Relaxed structures from a DFT study of an O vacancy near the interface of SiO2 on the polar faces of GaN

They can include metastable forms and reference structures, such as a clean host or a free molecule. Learned potentials proposed many of the starting structures, and made any amorphous part.

A periodic cell (Ga158H12N150O145Si66), relaxed in HSE06:
531
Lattice="11.0371 11.4701 0 -11.9201 11.4701 0 0.483 -0.349 25.1699" pbc="T T T"
N -9.18 8.865 0.445
N -3.019 7.218 0.515
N -3.482 18.718 0.489
N -6.887 11.135 0.609
N -2.08 4.216 0.717
N 3.233 5.785 0.709
N 0.145 6.526 0.716
N -6.072 8.029 0.69
N 5.392 8.056 0.67
N 4.615 11.125 0.673
N -2.528 15.663 0.67
N -5.669 16.384 0.738
N 2.781 17.213 0.729
N -0.324 17.956 0.72
N -0.736 9.571 0.829
N 1.498 11.849 0.789
N 0.59 14.92 0.822
N 5.812 16.37 0.76
N -1.214 21.053 0.829
N -1.164 1.218 0.913
N 1.023 3.499 0.854
N 2.365 8.801 0.896
N -3.755 10.362 0.856
N 7.723 10.385 0.87
N -10.038 11.947 0.86
N -1.562 12.65 0.862
N -4.706 13.412 0.884
N 6.767 13.424 0.923
N -7.798 14.211 0.96
N 3.676 14.185 1.001
Ga -7.406 9.367 1.222
Ga -3.893 16.92 1.241
Ga -1.667 19.221 1.248
Ga -3.459 5.455 1.282
Ga -1.214 7.756 1.272
Ga -4.279 8.557 1.327
Ga 7.189 8.578 1.336
Ga -10.452 10.104 1.327
Ga -0.783 16.199 1.347
Ga 1.439 18.544 1.271
Ga 2.782 4.026 1.425
Ga -0.339 4.783 1.362
Ga 5.005 6.239 1.376
Ga 1.888 7.088 1.398
Ga 4.066 9.366 1.36
Ga 1.077 10.03 1.389
Ga -5.157 11.599 1.382
Ga 6.324 11.617 1.431
Ga 3.285 12.341 1.404
Ga -8.204 12.374 1.354
Ga 0.184 13.123 1.442
Ga -2.905 13.898 1.398
Ga 2.333 15.468 1.445
Ga 4.557 17.69 1.378
Ga 0.566 1.734 1.505
Ga -2.493 2.466 1.453
Ga -2.001 10.888 1.476
Ga 9.461 10.916 1.504
Ga -6.024 14.677 1.513
Ga 5.441 14.675 1.538
N -7.387 9.33 3.22
N -3.851 16.977 3.234
N 1.458 18.529 3.249
N -1.665 19.256 3.236
N -0.329 4.741 3.323
N -3.418 5.509 3.268
N -6.492 6.269 3.317
N 4.993 6.275 3.317
N -1.224 7.785 3.26
N -4.289 8.546 3.28
N 7.196 8.548 3.284
N 4.143 9.34 3.345
N -10.456 10.082 3.284
N -5.167 11.604 3.339
N -8.24 12.373 3.33
N -0.765 16.197 3.303
N 0.587 1.696 3.423
N -2.52 2.456 3.401
N 2.781 3.99 3.36
N 1.891 7.011 3.368
N 1.006 10.094 3.36
N -2.059 10.853 3.404
N 9.424 10.861 3.424
N 6.322 11.614 3.381
N 3.24 12.365 3.369
N 0.163 13.147 3.377
N -2.952 13.911 3.356
N -6.04 14.675 3.425
N 2.328 15.459 3.374
N 5.429 14.677 3.452
Ga -2.971 7.275 3.944
Ga -6.064 8.062 3.924
Ga -9.129 8.827 3.93
Ga 2.355 8.822 3.938
Ga -2.539 15.713 3.941
Ga 2.775 17.252 3.949
Ga -0.32 17.997 3.893
Ga -3.407 18.739 3.93
Ga -1.176 21.021 3.947
Ga -1.185 1.187 4.032
Ga 1.009 3.495 3.995
Ga -2.096 4.257 3.971
Ga -5.162 5.012 3.988
Ga 3.231 5.768 3.987
Ga 0.112 6.527 3.953
Ga 5.434 8.056 3.973
Ga -0.74 9.553 3.972
Ga -3.839 10.328 3.96
Ga 7.643 10.329 3.984
Ga -6.932 11.092 3.955
Ga 4.561 11.1 4.019
Ga -10.007 11.862 3.964
Ga 1.47 11.853 3.998
Ga -1.613 12.645 3.999
Ga -4.715 13.382 3.992
Ga 6.758 13.393 4.027
Ga -7.827 14.161 3.993
Ga 3.645 14.161 4.014
Ga 0.561 14.94 3.981
Ga -5.595 16.481 3.97
N 1.002 3.471 5.928
N -2.104 4.253 5.922
N -5.173 5.011 5.933
N 3.243 5.76 5.926
N 0.118 6.525 5.916
N -2.975 7.283 5.907
N 5.439 8.046 5.934
N -6.053 8.056 5.895
N -9.127 8.833 5.891
N 2.355 8.833 5.919
N -0.738 9.559 5.922
N -3.842 10.329 5.918
N 7.641 10.327 5.937
N -6.931 11.094 5.918
N -10.023 11.857 5.916
N 1.456 11.863 5.946
N -4.739 13.391 5.929
N -7.837 14.168 5.945
N 0.556 14.933 5.915
N -2.546 15.718 5.894
N -5.608 16.476 5.918
N 2.787 17.239 5.894
N -0.313 17.995 5.867
N -3.41 18.75 5.894
N -1.17 21.03 5.899
N -1.189 1.17 5.976
N 4.553 11.105 5.971
N -1.627 12.638 5.952
N 6.738 13.396 5.961
N 3.638 14.172 5.962
Ga -0.329 4.733 6.546
Ga 1.91 7.042 6.512
Ga -2.065 10.828 6.543
Ga 9.42 10.824 6.548
Ga -8.265 12.368 6.547
Ga -2.974 13.925 6.522
Ga 8.502 13.931 6.545
Ga -6.055 14.69 6.544
Ga -0.771 16.203 6.517
Ga 1.464 18.512 6.499
Ga -1.646 19.263 6.531
Ga 0.599 1.68 6.565
Ga 2.756 3.994 6.563
Ga -3.424 5.516 6.596
Ga -6.495 6.278 6.571
Ga 4.996 6.268 6.59
Ga -1.214 7.796 6.556
Ga 7.199 8.55 6.583
Ga -4.291 8.554 6.567
Ga -7.365 9.316 6.568
Ga 4.115 9.313 6.586
Ga 1.017 10.082 6.58
Ga -5.161 11.604 6.555
Ga 6.324 11.608 6.585
Ga 3.211 12.374 6.575
Ga 0.152 13.149 6.57
Ga 5.418 14.695 6.562
Ga 2.307 15.47 6.551
Ga -3.86 16.981 6.581
Ga 0.576 21.556 6.569
N 1.928 7.043 8.443
N 1.484 18.516 8.427
N 0.609 1.669 8.522
N 2.718 4.007 8.501
N -0.338 4.712 8.487
N 4.994 6.268 8.547
N -1.22 7.798 8.507
N -4.283 8.557 8.533
N 7.204 8.557 8.544
N -7.352 9.314 8.543
N -2.047 10.814 8.493
N 9.438 10.811 8.497
N -5.155 11.608 8.512
N 6.329 11.61 8.538
N -8.277 12.371 8.498
N 3.201 12.374 8.523
N 0.163 13.141 8.525
N -2.997 13.924 8.451
N 8.482 13.926 8.471
N -6.073 14.698 8.492
N 5.403 14.701 8.508
N 2.274 15.482 8.493
N -0.78 16.185 8.462
N -3.886 16.978 8.547
N 4.546 17.743 8.534
N -1.656 19.267 8.485
N 0.575 21.562 8.544
N -3.447 5.51 8.56
N 4.13 9.314 8.564
N 1.014 10.092 8.56
Ga 0.159 6.52 9.006
Ga -1.654 12.644 9.01
Ga 9.829 12.644 9.013
Ga -0.284 17.988 8.993
Ga -2.107 4.222 9.135
Ga 2.332 8.794 9.145
Ga -6.931 11.132 9.111
Ga 4.548 11.133 9.127
Ga -4.754 13.416 9.117
Ga 6.724 13.421 9.134
Ga -7.867 14.196 9.054
Ga 3.607 14.202 9.063
Ga -2.547 15.689 9.118
Ga 1.891 20.265 9.133
Ga 0.977 3.458 9.189
Ga 3.215 5.771 9.178
Ga -2.971 7.284 9.202
Ga -6.018 8.025 9.2
Ga 5.465 8.024 9.209
Ga -0.734 9.546 9.207
Ga -3.807 10.342 9.161
Ga 7.679 10.341 9.171
Ga -10.012 11.865 9.22
Ga 1.463 11.865 9.228
Ga 0.532 14.932 9.179
Ga -5.652 16.451 9.238
Ga 5.821 16.457 9.241
Ga 2.771 17.244 9.171
Ga -3.405 18.75 9.194
Ga -1.17 21.012 9.201
N 0.217 6.519 10.873
N -1.689 12.654 10.887
N 9.793 12.654 10.889
N -7.933 14.227 10.937
N 3.542 14.231 10.945
N -0.224 17.988 10.859
N -2.126 4.205 11.072
N 3.225 5.764 11.1
N 2.371 8.8 11.095
N -3.741 10.368 11.109
N 7.743 10.368 11.117
N -6.947 11.149 11.092
N 4.532 11.151 11.109
N -4.797 13.423 11.065
N 6.681 13.428 11.081
N -2.567 15.674 11.058
N 2.782 17.237 11.095
N 1.93 20.27 11.081
N 0.895 3.428 11.21
N -2.975 7.269 11.179
N -5.998 8.05 11.221
N 5.484 8.05 11.226
N -0.694 9.486 11.244
N 0.451 14.902 11.201
N -3.412 18.738 11.171
N -1.129 20.954 11.24
N -9.991 11.874 11.278
N 1.484 11.876 11.288
N -5.707 16.423 11.251
N 5.771 16.426 11.254
Ga -7.352 9.34 11.456
Ga 4.127 9.34 11.463
Ga -0.379 4.842 11.608
Ga -0.822 16.313 11.597
Ga 0.436 1.573 11.692
Ga -1.136 7.597 11.664
Ga -1.945 10.908 11.671
Ga 9.54 10.906 11.671
Ga -5.126 11.629 11.687
Ga 6.356 11.63 11.694
Ga -8.173 12.515 11.72
Ga 3.302 12.518 11.73
Ga -0.009 13.046 11.686
Ga -3.003 13.883 11.652
Ga 8.479 13.883 11.66
Ga -6.202 14.585 11.709
Ga 5.273 14.59 11.719
Ga -1.574 19.066 11.659
Ga 2.716 3.997 11.78
Ga -3.464 5.449 11.771
Ga 1.892 6.998 11.781
Ga 2.269 15.47 11.781
Ga -3.903 16.918 11.76
Ga 1.448 18.47 11.771
Ga -4.214 8.621 11.88
Ga 7.269 8.618 11.878
Ga 1.089 10.031 11.917
Ga 0.653 21.501 11.913
Ga 4.908 6.267 11.957
Ga 4.467 17.737 11.957
O -0.861 6.037 13.061
O -1.302 17.51 13.051
O -0.984 11.792 13.177
O 10.514 11.794 13.175
O -7.041 13.509 13.189
O 4.421 13.521 13.201
H 2.734 3.927 13.308
H 1.671 6.925 13.294
H 2.272 15.402 13.31
H 1.222 18.411 13.284
O -5.298 11.3 13.425
O 6.203 11.316 13.434
O -2.993 13.458 13.414
O 8.502 13.455 13.42
O -3.303 5.302 13.561
O -3.744 16.773 13.55
O -4.091 8.946 13.672
O 7.392 8.944 13.669
O 1.445 9.747 13.664
O -10.008 9.758 13.659
O 4.757 6.396 13.782
O 4.337 17.841 13.785
Si -1.885 5.572 14.247
Si -2.117 12.395 14.24
Si 9.379 12.39 14.241
Si -2.327 17.043 14.236
Si -4.428 10.361 14.39
Si 7.068 10.361 14.388
O -3.009 11.128 14.737
O 8.495 11.115 14.731
Si -6.979 13.876 14.792
Si 4.49 13.887 14.805
Si -9.111 9.475 14.949
Si 2.353 9.479 14.949
O 3.539 10.599 14.939
O -5.889 15.093 14.876
O 5.594 15.092 14.883
O 2.71 19.534 14.918
O -1.353 4.243 14.97
O 3.096 8.046 14.958
O -7.959 10.626 14.989
O -1.793 15.715 14.957
Si 3.895 6.654 15.122
Si 3.468 18.123 15.116
O 2.802 5.45 15.316
O -1.878 6.812 15.288
O -8.439 14.347 15.295
O 3.044 14.378 15.33
O 2.345 16.943 15.293
O -2.321 18.28 15.28
O -0.909 1.667 15.46
O -1.362 13.144 15.455
O 0.958 3.482 15.674
O -5.396 10.236 15.697
O 6.098 10.242 15.694
O -6.511 12.656 15.729
O 4.946 12.65 15.726
O 0.515 14.954 15.674
Si -0.607 3.19 15.932
Si 2.474 3.984 15.908
Si -1.051 14.665 15.927
Si 2.021 15.488 15.915
O -4.136 5.827 16.039
Si -6.757 11.071 15.982
Si 4.721 11.058 15.952
O -4.581 17.291 16.028
Si -5.17 15.766 16.165
Si 6.314 15.769 16.169
O 1.497 9.606 16.301
O 1.059 20.995 16.299
Si -2.985 6.926 16.445
Si -3.433 18.392 16.433
O -6.731 6.74 16.544
O 4.758 6.754 16.533
O -3.312 8.503 16.671
O 8.155 8.497 16.656
O -4.04 14.753 16.703
O 7.446 14.756 16.701
O -1.021 9.886 16.844
O -1.448 21.296 16.853
O -6.32 15.887 17.302
O 5.166 15.882 17.31
O -1.149 3.324 17.47
O 2.627 4.043 17.492
Si -2.49 9.645 17.489
Si 0.446 9.587 17.495
Si 8.993 9.622 17.483
O -7.24 10.806 17.502
O 4.219 10.771 17.461
O -1.595 14.808 17.464
O 2.144 15.602 17.497
Si 0.022 21.019 17.505
O -3.419 10.953 17.689
O 8.097 10.953 17.671
Si 5.232 5.904 17.85
O -2.396 6.447 17.873
Si 4.799 17.368 17.863
O -2.849 17.918 17.863
Si -2.679 3.183 18.043
Si -3.122 14.659 18.042
O 0.46 8.132 18.235
O 0.058 19.601 18.308
O -10.602 10.756 18.52
O 0.864 10.754 18.556
O -4.908 6.397 18.695
O 6.557 6.397 18.695
O -3.366 13.275 18.818
O 8.095 13.269 18.813
Si 2.698 4.825 18.88
O 4.009 5.785 18.895
Si 2.271 16.305 18.922
O 3.6 17.241 18.934
O -2.109 9.207 19.006
O 9.339 9.175 19.006
Si 4.419 11.246 18.991
Si -7.06 11.288 19.035
Si -3.936 11.779 18.999
Si 7.544 11.764 18.976
O -3.14 4.337 19.093
O 1.377 5.736 19.109
Si -3.374 5.942 19.063
O 5.958 11.694 19.129
O -3.59 15.813 19.09
Si -3.825 17.417 19.057
O -5.522 11.744 19.179
O 0.996 17.249 19.239
O -7.955 12.619 19.291
O 3.538 12.581 19.256
Si 0.929 7.24 19.503
Si 0.52 18.748 19.609
O 2.845 3.641 19.947
O 2.397 15.059 19.921
O -7.48 10.044 20.014
O 4.005 9.988 19.963
Si -10.762 11.308 20.04
O 2.266 7.937 20.092
Si 0.748 11.256 20.1
O 1.593 1.382 20.238
Si 9.397 10.091 20.346
O -3.337 11.082 20.339
O 8.123 11.07 20.326
Si 2.7 13.523 20.282
Si -8.853 13.553 20.271
O 1.79 19.509 20.254
Si -2.063 10.1 20.362
O 1.252 12.77 20.363
O -3.356 18.076 20.447
O -2.904 6.594 20.456
O -0.793 11.08 20.525
O 10.664 11.078 20.467
O -0.276 7.125 20.604
O -0.727 18.595 20.658
Si 2.864 9.233 20.857
Si -8.641 9.371 20.94
O 1.649 10.296 21.038
O -9.827 10.463 21.043
Si -1.733 7.353 21.277
Si -2.196 18.83 21.287
O -2.036 8.932 21.461
O -2.483 20.414 21.466
O 3.599 13.694 21.61
O -8.066 13.649 21.674
O -6.525 11.586 22.344
O 4.896 11.544 22.389
O -8.256 8.949 22.466
O -1.824 6.782 22.814
Si -7.152 12.978 22.8
Si 4.428 13.014 22.801
O -2.339 18.262 22.822
Si 2.733 8.528 23.136
O 5.54 9.025 23.345
O 1.401 7.663 23.353
O -5.792 8.973 23.414
O 5.024 4.883 23.473
O 5.665 13.767 23.539
O 4.489 15.963 23.522
O -0.887 16.13 23.503
O 0.689 19.117 23.517
O -1.659 2.307 23.611
O -0.39 4.683 23.58
O 2.346 5.044 23.551
O 6.916 6.659 23.637
O 0.766 12.071 23.557
O -1.931 13.693 23.586
O -6.049 13.878 23.567
O -3.561 15.79 23.601
O 1.891 16.5 23.582
O 1.114 1.188 23.745
O -3.078 4.504 23.677
O -4.532 6.559 23.653
O 4.042 7.186 23.759
O -3.224 8.615 23.848
O 8.217 8.711 23.824
O 2.627 10.036 23.796
O -1.597 10.594 23.823
Ga -5.892 10.715 23.782
O 9.871 10.699 23.834
O -4.144 11.223 23.832
O 3.817 18.393 23.816
Si 1.848 20.174 23.791
Ga 0.822 5.984 23.932
Si -2.966 7.028 23.94
O -9.856 10.194 23.891
Ga 5.548 10.754 23.865
O 7.298 11.262 23.861
O 3.266 12.658 23.947
Ga 0.333 17.373 23.931
Si -3.444 18.607 23.939
O -8.235 12.472 23.954
Si -2.098 15.225 24.012
Ga 6.186 15.524 23.974
Ga -5.337 15.565 23.959
Ga -0.635 0.934 24.11
Si -1.65 3.837 24.067
Si 3.736 5.514 24.108
Si -5.755 7.572 24.091
Si 5.68 7.657 24.09
Ga -0.96 12.265 24.058
Si 3.338 16.86 24.105
Si 2.113 11.543 24.197
Si -3.058 10.147 24.257
Si 8.415 10.227 24.278
Si -9.627 11.74 24.274
H 1.509 3.095 25.003
H -0.293 9.33 24.983
H -4.252 13.018 25.032
H 1.125 14.578 24.971
H -0.779 20.83 24.986
H 7.211 13.032 25.069
H -7.215 13.872 25.115
H 4.204 13.832 25.155
